Relaxed structures from a DFT study of an O vacancy holding one H in amorphous InGaZnO4 (cooled at 3 K/ps)

They can include metastable forms and reference structures, such as a clean host or a free molecule. Learned potentials proposed many of the starting structures, and made any amorphous part.

A periodic cell (Ga24HIn24O95Zn24, charge +1), relaxed in HSE06:
168
Lattice="12.899 0 0 0 12.899 0 0 0 12.899" pbc="T T T"
O 11.271 3.422 0.031
O 5.287 3.802 0.176
O 7.933 4.569 0.208
O 5.48 6.616 0.218
O 1.825 2.898 0.264
O 8.076 8.185 0.485
O 2.302 7.77 0.578
O 10.994 8.605 0.563
O 8.583 11.012 0.709
O 0.304 5.277 0.759
Ga 9.628 7.362 0.883
Zn 2.093 0.925 1.047
Ga 6.332 5.123 0.962
Ga 5.186 1.034 1.119
O 6.886 1.638 1.108
Zn 3.609 3.479 1.091
In 4.37 8.351 1.218
In 8.415 0.199 1.321
Zn 10.194 10.158 1.348
In 0.039 3.338 1.421
In 9.84 4.369 1.386
O 5.176 12.089 1.439
Zn 1.336 9.584 1.472
Ga 11.561 0.366 1.608
O 3.163 10.062 1.611
In 1.836 6.177 1.807
Zn 7.512 9.534 1.887
O 0.202 1.298 2.029
O 3.734 1.728 1.98
O 10.093 1.212 2.195
O 11.235 11.528 2.334
O 2.998 4.63 2.437
O 9.618 6.386 2.45
Ga 3.739 11.525 2.471
O 5.803 9.042 2.629
H 12.072 11.095 2.592
O 2.214 12.523 2.689
O 11.491 4.019 2.793
O 6.25 5.368 2.754
O 3.487 7.227 2.949
O 8.695 3.671 2.966
O 9.23 9.443 2.973
O 8.037 12.164 3.165
O 0.748 6.865 3.429
Ga 1.068 0.725 3.668
In 4.396 5.495 3.733
Zn 12.077 5.618 3.691
O 5.659 1.483 3.792
Zn 10.136 2.426 3.752
In 8.062 5.513 3.778
Zn 7.204 2.609 3.865
O 1.954 2.245 4.047
Zn 6.319 12.564 4.019
Ga 3.875 1.982 4.139
Zn 10.025 8.047 4.057
In 9.588 11.199 4.15
O 4.637 11.341 4.105
Ga 5.041 9.429 4.242
Ga 2.247 7.592 4.386
In 0.359 10.213 4.41
O 12.71 12.585 4.468
O 4.04 3.702 4.928
O 3.385 8.977 4.905
O 8.661 1.946 5.046
O 11.274 6.863 5.03
O 8.466 7.077 5.039
O 11.044 9.861 4.992
O 11.438 2.127 5.227
O 7.226 4.164 5.207
Zn 1.902 3.739 5.359
O 0.079 4.606 5.413
O 5.18 6.275 5.523
O 6.301 9.244 5.536
Zn 3.318 11.927 5.548
O 2.317 6.092 5.612
O 3.548 0.898 5.731
Ga 11.673 0.397 5.809
O 0.963 8.494 5.757
O 7.117 12.279 5.783
O 10.002 12.462 5.814
Zn 5.566 4.214 6.043
Zn 6.721 7.411 5.998
In 0.19 6.613 6.141
O 1.545 11.137 6.062
Ga 8.44 0.549 6.19
Ga 11.693 3.606 6.227
Zn 9.794 6.532 6.378
Zn 8.449 3.427 6.511
O 10.128 4.596 6.506
Zn 11.015 9.497 6.841
In 2.596 9.387 6.861
In 6.25 10.809 6.872
O 4.155 10.891 6.989
In 3.733 6.064 7.145
O 1.84 2.931 7.189
O 12.49 0.459 7.438
Ga 3.056 1.561 7.395
O 7.892 1.597 7.623
O 5.289 4.772 7.826
O 7.432 6.969 7.759
O 10.275 7.918 7.803
O 3.554 7.91 7.943
In 0.788 11.787 8
O 11.924 3.386 8.076
O 12.845 6.198 8.132
O 11.881 10.587 8.082
O 4.593 2.161 8.239
O 7.748 10.193 8.166
O 8.401 4.142 8.462
O 2.678 0.154 8.643
Zn 6.16 1.086 8.579
In 0.935 4.32 8.585
Zn 10.389 4.601 8.558
O 5.751 12.112 8.682
Zn 11.75 1.54 8.832
O 2.901 4.994 8.785
In 8.483 8.324 8.839
O 2.17 10.385 8.781
Ga 3.937 11.377 8.835
In 6.765 5.53 9.118
Ga 4.276 3.729 9.195
Ga 8.49 2.502 9.314
Zn 11.661 7.264 9.283
O 5.046 9.817 9.418
O 9.927 1.372 9.606
Ga 4.176 8.231 9.637
Ga 6.711 10.628 9.668
Ga 11.315 10.698 9.816
O 10.713 5.64 10.142
O 7.137 1.626 10.244
O 5.321 6.98 10.295
O 0.083 11.567 10.306
O 5.679 4.188 10.386
O 11.402 8.922 10.407
O 3.066 2.792 10.463
O 9.815 11.393 10.531
O 12.458 1.581 10.622
O 0.51 4.265 10.627
O 7.972 6.478 10.605
O 7.761 9.179 10.576
Zn 8.531 0.055 10.666
O 2.703 8.425 10.748
In 3.204 0.779 10.829
O 3.587 11.557 10.797
In 1.837 10.355 10.918
O 9.016 3.474 11.019
O 7.014 11.655 11.175
Ga 9.129 5.285 11.303
Ga 0.046 0.088 11.528
O 0.158 7.123 11.502
In 10.594 1.915 11.631
Ga 1.991 3.804 11.555
Zn 4.742 5.421 11.587
Ga 1.993 7.102 11.78
In 6.676 7.851 11.807
Zn 8.63 10.469 11.782
In 12.081 5.261 11.851
O 2.817 5.453 11.888
In 7.115 2.679 12.116
Ga 12.186 8.666 12.061
O 1.738 0.118 12.21
O 4.793 0.709 12.196
O 8.833 1.06 12.347
In 5.205 11.446 12.267
O 5.383 9.398 12.563
O 0.587 9.878 12.554
O 11.562 0.14 12.722
O 10.204 5.932 12.719

A periodic cell (Ga24HIn24O95Zn24, charge +1), relaxed in r2SCAN:
168
Lattice="12.899 0 0 0 12.899 0 0 0 12.899" pbc="T T T"
O 11.286 3.4 0.072
O 7.964 4.469 0.074
O 1.834 2.786 0.212
O 5.254 3.7 0.225
O 5.53 6.55 0.193
O 2.44 7.692 0.47
O 8.092 8.237 0.466
O 11.038 8.592 0.523
O 0.354 5.177 0.693
O 8.719 11.002 0.76
Zn 2.069 0.807 0.886
Ga 6.385 5.023 0.884
Ga 9.636 7.39 0.863
Zn 1.696 9.465 0.938
Zn 3.583 3.325 1.102
H 2.531 12.099 1.226
O 6.896 1.578 1.299
In 4.505 8.261 1.294
In 8.507 0.187 1.354
In 0.064 3.237 1.429
In 9.886 4.363 1.394
Zn 10.416 10.187 1.398
O 5.109 11.984 1.529
Ga 5.22 0.943 1.613
Ga 11.65 0.143 1.68
In 1.872 6.113 1.73
Zn 7.634 9.589 1.942
O 0.343 1.11 2.027
O 3.546 1.573 2.097
O 3.077 9.745 2.091
O 10.218 1.143 2.227
O 2.979 4.524 2.417
O 9.6 6.393 2.437
O 11.428 11.401 2.484
Ga 3.48 11.488 2.491
O 6.262 5.272 2.681
O 5.939 8.99 2.66
O 11.552 3.994 2.819
O 8.718 3.638 2.933
O 3.533 7.128 2.899
O 9.341 9.428 2.985
O 8.069 12.122 3.203
O 0.778 6.91 3.325
O 5.571 1.399 3.623
Zn 7.189 2.516 3.745
In 4.415 5.407 3.698
Zn 12.146 5.616 3.668
O 1.992 11.964 3.692
Ga 1.014 0.678 3.778
Zn 10.149 2.395 3.75
In 8.031 5.448 3.783
Zn 9.969 7.924 3.947
O 4.649 11.345 4.049
In 9.824 11.287 4.03
Zn 6.325 12.446 4.007
O 1.856 2.229 4.112
Ga 3.788 1.973 4.174
Ga 5.103 9.484 4.218
Ga 2.301 7.666 4.278
O 12.521 12.719 4.617
In 0.28 10.672 4.727
O 8.611 1.889 4.945
O 3.989 3.687 4.949
O 3.498 8.932 4.931
O 11.26 6.883 4.974
O 8.431 7.035 5.017
O 11.21 9.989 5.022
O 7.137 4.048 5.133
O 11.333 2.217 5.329
Zn 1.821 3.741 5.386
O 0.058 4.681 5.446
Zn 3.283 11.979 5.447
O 5.197 6.246 5.481
O 0.986 8.698 5.496
O 6.361 9.278 5.531
O 2.281 6.216 5.571
O 3.583 0.939 5.761
O 6.907 12.437 5.849
O 9.929 12.452 5.88
Ga 11.518 0.516 5.989
In 0.204 6.781 6.044
Zn 6.701 7.425 5.973
Zn 5.543 4.187 6.075
Ga 8.371 0.548 6.154
Ga 11.611 3.74 6.262
O 1.524 11.266 6.287
Zn 9.771 6.563 6.378
Zn 8.395 3.417 6.479
O 10.012 4.644 6.492
In 2.617 9.466 6.822
Zn 10.971 9.546 6.83
In 6.251 10.82 6.89
O 4.152 10.978 6.945
In 3.716 6.126 7.091
O 1.809 2.963 7.207
Ga 3.05 1.608 7.406
O 12.446 0.581 7.546
O 7.897 1.666 7.577
O 10.253 7.977 7.735
O 5.263 4.836 7.817
O 7.405 7.027 7.753
O 3.519 7.969 7.918
O 11.852 10.661 8.044
O 11.846 3.518 8.117
O 0.031 6.368 8.051
In 0.766 11.915 8.139
O 4.604 2.235 8.2
O 7.792 10.281 8.188
O 8.298 4.165 8.436
Zn 6.168 1.139 8.475
In 0.897 4.429 8.54
O 2.709 0.218 8.68
Zn 10.253 4.621 8.717
O 5.771 12.176 8.712
O 2.877 5.072 8.761
In 8.484 8.376 8.832
O 2.224 10.465 8.806
Ga 3.971 11.441 8.806
Zn 11.659 1.68 8.888
In 6.747 5.567 9.119
Ga 4.245 3.795 9.173
Zn 11.664 7.306 9.203
Ga 8.486 2.529 9.325
O 5.086 9.849 9.34
O 9.845 1.271 9.593
Ga 4.17 8.294 9.605
Ga 6.728 10.688 9.693
Ga 11.274 10.722 9.775
O 10.741 5.824 10.122
O 7.096 1.658 10.202
O 5.29 7.023 10.284
O 11.407 8.943 10.341
O 0.033 11.613 10.261
O 3.086 2.828 10.444
O 5.633 4.211 10.394
Zn 8.554 0.04 10.642
O 0.51 4.29 10.589
O 7.945 6.47 10.64
O 7.755 9.212 10.587
O 9.805 11.373 10.575
O 12.378 1.674 10.661
O 2.696 8.492 10.72
In 3.334 0.83 10.825
O 9.4 3.564 10.759
O 3.722 11.611 10.825
In 1.883 10.492 10.878
O 7.044 11.676 11.235
Ga 9.013 5.232 11.415
Ga 12.878 0.142 11.477
Ga 1.963 3.786 11.54
O 0.188 7.117 11.51
Zn 4.726 5.462 11.555
In 10.518 1.924 11.685
Ga 2.028 7.078 11.661
In 12.041 5.255 11.803
In 6.667 7.876 11.804
Zn 8.66 10.434 11.85
O 2.82 5.425 11.863
O 1.725 0.092 11.979
Ga 12.176 8.65 11.982
In 6.651 2.312 12.149
O 4.918 0.857 12.322
O 8.711 1.09 12.343
O 0.574 9.92 12.447
In 5.263 11.508 12.361
O 5.326 9.404 12.597
O 10.196 5.922 12.737
O 11.564 0.128 12.753

A periodic cell (Ga24HIn24O95Zn24, charge +1), relaxed in HSE06:
168
Lattice="12.899 0 0 0 12.899 0 0 0 12.899" pbc="T T T"
O 11.283 3.411 0.079
O 1.858 2.804 0.228
O 5.307 3.685 0.216
O 8.05 4.607 0.164
O 5.543 6.548 0.198
O 8.108 8.248 0.444
O 2.462 7.674 0.464
O 11.04 8.609 0.525
O 0.39 5.166 0.683
Ga 9.645 7.395 0.847
O 8.722 11.001 0.758
Zn 2.09 0.833 0.876
Ga 6.416 5.026 0.883
Zn 1.704 9.439 0.925
Zn 3.62 3.322 1.094
O 6.862 1.486 1.196
H 2.482 12.114 1.246
In 8.529 0.179 1.331
In 4.515 8.273 1.29
In 0.059 3.244 1.411
In 9.899 4.394 1.409
Zn 10.415 10.198 1.411
O 5.053 11.998 1.492
Ga 11.655 0.155 1.686
In 1.892 6.107 1.727
Ga 5.263 0.911 1.779
Zn 7.646 9.579 1.934
O 0.341 1.134 2.031
O 3.59 1.592 2.136
O 3.086 9.752 2.067
O 10.217 1.143 2.231
O 3.034 4.549 2.388
O 9.594 6.417 2.433
O 11.422 11.421 2.494
Ga 3.464 11.486 2.486
O 6.271 5.257 2.684
O 5.941 8.995 2.657
O 11.57 4.023 2.798
O 3.545 7.14 2.898
O 8.738 3.647 2.956
O 9.342 9.448 3.003
O 8.095 12.151 3.2
O 0.801 6.914 3.304
O 5.623 1.398 3.659
In 4.431 5.424 3.686
Zn 12.168 5.631 3.671
O 1.996 11.965 3.698
Ga 1.021 0.679 3.766
Zn 10.153 2.391 3.756
Zn 7.219 2.545 3.832
In 8.03 5.45 3.776
Zn 9.955 7.913 3.931
In 9.835 11.304 4.029
O 4.666 11.356 4.032
O 1.86 2.226 4.115
Zn 6.369 12.415 4.052
Ga 3.786 1.991 4.181
Ga 5.099 9.49 4.209
Ga 2.306 7.67 4.271
O 12.541 12.731 4.625
In 0.275 10.683 4.751
O 4.004 3.698 4.93
O 3.484 8.958 4.908
O 8.637 1.905 5.002
O 11.278 6.902 4.976
O 8.431 7.022 5.015
O 11.215 10.025 5.037
O 7.159 4.077 5.166
O 11.349 2.236 5.334
Zn 1.795 3.717 5.395
Zn 3.285 11.979 5.44
O 0.056 4.694 5.452
O 5.185 6.25 5.474
O 0.984 8.705 5.49
O 6.339 9.281 5.535
O 2.276 6.245 5.576
O 3.587 0.943 5.751
O 6.944 12.415 5.88
O 9.944 12.47 5.874
Ga 11.531 0.534 5.984
Zn 6.698 7.426 5.974
Zn 5.538 4.21 6.07
In 0.215 6.791 6.05
Ga 8.389 0.55 6.192
Ga 11.617 3.752 6.278
O 1.524 11.264 6.287
Zn 9.793 6.572 6.363
Zn 8.405 3.426 6.517
O 10.029 4.659 6.539
In 2.618 9.461 6.803
Zn 10.95 9.566 6.84
In 6.234 10.814 6.897
O 4.145 10.97 6.939
In 3.711 6.13 7.083
O 1.804 2.956 7.211
Ga 3.047 1.607 7.396
O 12.435 0.567 7.552
O 7.892 1.658 7.602
O 10.222 7.994 7.74
O 5.251 4.848 7.816
O 7.366 7.027 7.77
O 3.525 7.97 7.898
O 0.019 6.363 8.041
O 11.86 3.511 8.123
O 11.849 10.659 8.059
In 0.75 11.901 8.128
O 4.591 2.231 8.194
O 7.763 10.281 8.189
Zn 6.157 1.128 8.48
O 8.293 4.157 8.46
In 0.891 4.431 8.549
O 2.693 0.204 8.653
Zn 10.256 4.614 8.733
O 2.862 5.069 8.726
O 5.74 12.163 8.716
In 8.445 8.382 8.81
O 2.199 10.444 8.773
Ga 3.951 11.414 8.802
Zn 11.656 1.674 8.897
In 6.739 5.555 9.129
Ga 4.222 3.795 9.158
Zn 11.647 7.302 9.198
O 5.071 9.838 9.332
Ga 8.477 2.535 9.363
O 9.837 1.285 9.601
Ga 4.168 8.277 9.589
Ga 6.704 10.681 9.696
Ga 11.284 10.71 9.789
O 10.751 5.818 10.13
O 7.089 1.646 10.203
O 5.291 7.028 10.288
O 11.443 8.937 10.345
O 0.039 11.61 10.264
O 3.054 2.821 10.412
O 5.601 4.208 10.376
Zn 8.583 0.02 10.649
O 0.514 4.286 10.594
O 7.735 9.195 10.571
O 9.799 11.337 10.567
In 3.263 0.806 10.749
O 12.35 1.661 10.677
O 7.927 6.445 10.654
O 2.684 8.453 10.688
O 9.387 3.574 10.788
In 1.855 10.426 10.83
O 3.649 11.562 10.805
O 7.022 11.662 11.233
Ga 9.026 5.247 11.446
Ga 12.87 0.134 11.487
Ga 1.968 3.777 11.539
O 0.197 7.108 11.535
Zn 4.737 5.472 11.553
In 10.511 1.939 11.696
Ga 2.032 7.058 11.662
In 12.057 5.254 11.805
O 2.829 5.413 11.84
In 6.665 7.872 11.803
Zn 8.635 10.42 11.847
O 1.71 0.148 11.977
Ga 12.18 8.635 11.992
In 6.491 2.19 12.099
O 4.839 0.807 12.163
O 8.748 1.054 12.336
In 5.212 11.52 12.325
O 0.592 9.895 12.427
O 5.327 9.414 12.596
O 10.251 5.952 12.732
O 11.572 0.117 12.768
